Relaxed structures: Im-3m Na(110) on Pm-3m SmRh(110)

11 cells of Na(110) on 8 of SmRh(110), with [1-13] along [001]; the film is strained by +0.0% and +0.0% in the plane and +0.2% along its normal. The learned potential PET-MAD placed the film on the substrate, for up to three pairs of terminations. DFT then relaxed up to 6 Å on each side of the interface, with the rest of the substrate held and the rest of the film rigid, and the same atoms of each slab alone.

The interface (Na44Rh40Sm40), relaxed in r2SCAN+rVV10:
124
Lattice="6.9363 0 0 0 19.6189 0 0 0 34.56" pbc="T T F"
Sm 0.002 0 6.71
Sm 3.47 0 6.71
Sm 0.002 4.905 6.71
Sm 3.47 4.905 6.71
Sm 0.002 9.809 6.71
Sm 3.47 9.809 6.71
Sm 0.002 14.714 6.71
Sm 3.47 14.714 6.71
Rh 1.737 2.445 6.946
Rh 5.205 2.445 6.946
Rh 1.737 7.35 6.946
Rh 5.205 7.35 6.946
Rh 1.737 12.254 6.946
Rh 5.205 12.254 6.946
Rh 1.737 17.159 6.946
Rh 5.205 17.159 6.946
Rh 1.734 4.902 9.024
Rh 5.202 4.902 9.024
Rh 1.734 9.807 9.024
Rh 5.202 9.807 9.024
Rh 1.734 14.712 9.024
Rh 5.202 14.712 9.024
Rh 1.734 19.617 9.024
Rh 5.202 19.617 9.024
Sm 0.004 2.451 9.109
Sm 3.472 2.451 9.109
Sm 0.004 7.356 9.109
Sm 3.472 7.356 9.109
Sm 0.004 12.261 9.109
Sm 3.472 12.261 9.109
Sm 0.004 17.165 9.109
Sm 3.472 17.165 9.109
Sm 0 0 11.454
Sm 3.468 0 11.454
Rh 1.734 2.452 11.454
Rh 5.202 2.452 11.454
Sm 0 4.905 11.454
Sm 3.468 4.905 11.454
Rh 1.734 7.357 11.454
Rh 5.202 7.357 11.454
Sm 0 9.809 11.454
Sm 3.468 9.809 11.454
Rh 1.734 12.262 11.454
Rh 5.202 12.262 11.454
Sm 0 14.714 11.454
Sm 3.468 14.714 11.454
Rh 1.734 17.167 11.454
Rh 5.202 17.167 11.454
Sm 0 2.441 13.89
Sm 3.481 2.437 13.886
Rh 1.744 4.896 13.944
Sm 3.471 7.357 13.923
Sm 6.931 7.36 13.921
Rh 1.722 9.818 13.946
Sm 3.463 12.273 13.889
Sm 6.92 12.275 13.889
Rh 1.723 14.723 13.946
Rh 5.192 14.72 13.945
Sm 0.01 17.157 13.894
Sm 3.456 17.177 13.893
Rh 1.74 19.611 13.947
Rh 5.21 19.614 13.947
Rh 5.217 4.9 13.954
Rh 5.185 9.814 13.956
Rh 1.738 2.425 16.12
Rh 1.727 12.286 16.126
Rh 5.199 17.163 16.106
Rh 5.229 2.435 16.214
Rh 1.732 7.356 16.174
Rh 5.198 7.359 16.243
Rh 5.174 12.275 16.203
Rh 1.73 17.163 16.249
Sm 3.514 4.841 16.329
Sm 0.059 4.869 16.345
Sm 6.888 9.862 16.335
Sm 3.432 14.748 16.337
Sm 0.026 19.587 16.34
Sm 3.498 0.005 16.358
Sm 3.407 9.85 16.352
Sm 6.896 14.709 16.36
Na 3.337 7.173 18.765
Na 0.1 7.495 18.768
Na 2.152 2.714 18.963
Na 1.251 11.979 18.966
Na 5.184 17.146 18.971
Na 5.507 1.405 19.139
Na 4.819 13.204 19.102
Na 1.615 15.583 19.288
Na 1.829 18.71 19.282
Na 5.547 4.53 19.433
Na 4.829 10.073 19.47
Na 1.43 5.482 21.752
Na 1.999 9.141 21.758
Na 3.853 0.142 22.027
Na 5.181 7.298 22.046
Na 6.515 14.457 22.002
Na 0.677 1.936 22.085
Na 2.761 12.67 22.088
Na 3.377 16.214 22.133
Na 0.066 18.005 22.131
Na 4.388 3.644 22.291
Na 5.983 10.966 22.303
Na 5.811 1.07 25.03
Na 2.659 2.854 25.03
Na 6.442 4.637 25.03
Na 3.289 6.421 25.03
Na 0.136 8.204 25.03
Na 3.92 9.988 25.03
Na 0.767 11.771 25.03
Na 4.55 13.555 25.03
Na 1.397 15.338 25.03
Na 5.181 17.122 25.03
Na 2.028 18.905 25.03
Na 3.92 0.182 27.991
Na 0.767 1.966 27.991
Na 4.55 3.749 27.991
Na 1.397 5.533 27.991
Na 5.181 7.317 27.991
Na 2.028 9.1 27.991
Na 5.812 10.884 27.991
Na 2.659 12.667 27.991
Na 6.442 14.451 27.991
Na 3.289 16.234 27.991
Na 0.136 18.018 27.991

The strained slab of Im-3m Na(110) alone (Na44), relaxed in r2SCAN+rVV10:
44
Lattice="6.9363 0 0 0 19.6189 0 0 0 22.4" pbc="T T F"
Na 5.724 1.075 6.819
Na 2.67 2.969 6.808
Na 6.388 4.599 6.849
Na 3.261 6.512 6.796
Na 0.123 8.196 6.768
Na 0.698 11.802 6.793
Na 4.537 13.638 6.786
Na 1.343 15.355 6.786
Na 5.152 17.169 6.801
Na 1.998 18.998 6.795
Na 3.939 10.078 6.855
Na 3.894 0.189 9.735
Na 0.757 1.954 9.705
Na 4.534 3.741 9.746
Na 1.396 5.522 9.715
Na 5.175 7.297 9.721
Na 2.023 9.084 9.745
Na 5.821 10.884 9.742
Na 2.644 12.678 9.698
Na 6.436 14.435 9.716
Na 3.274 16.246 9.714
Na 0.118 18.008 9.716
Na 5.804 1.067 12.67
Na 2.652 2.851 12.67
Na 6.435 4.634 12.67
Na 3.282 6.418 12.67
Na 0.129 8.201 12.67
Na 3.913 9.985 12.67
Na 0.76 11.768 12.67
Na 4.543 13.552 12.67
Na 1.39 15.335 12.67
Na 5.174 17.119 12.67
Na 2.021 18.902 12.67
Na 3.913 0.179 15.632
Na 0.76 1.963 15.632
Na 4.543 3.747 15.632
Na 1.391 5.53 15.632
Na 5.174 7.314 15.632
Na 2.021 9.097 15.632
Na 5.805 10.881 15.632
Na 2.652 12.664 15.632
Na 6.435 14.448 15.632
Na 3.282 16.231 15.632
Na 0.13 18.015 15.632
